Relaxed crystal structures

Sr4GeN4 (P21/c), relaxed in r2SCAN:
{"group": "P2_1/c", "cell": {"a": 9.78, "b": 6.408, "c": 11.684, "beta": 115.85}, "sites": [["Sr", "4e", 0.0442, 0.0808, 0.3754], ["Sr", "4e", 0.1552, 0.0798, 0.151], ["Sr", "4e", 0.3543, 0.649, 0.229], ["Sr", "4e", 0.4201, 0.2444, 0.4567], ["Ge", "4e", 0.2313, 0.6463, 0.4481], ["N", "4e", 0.0931, 0.7467, 0.511], ["N", "4e", 0.1646, 0.0717, 0.8234], ["N", "4e", 0.2988, 0.6209, 0.8839], ["N", "4e", 0.3979, 0.5291, 0.6048]]}
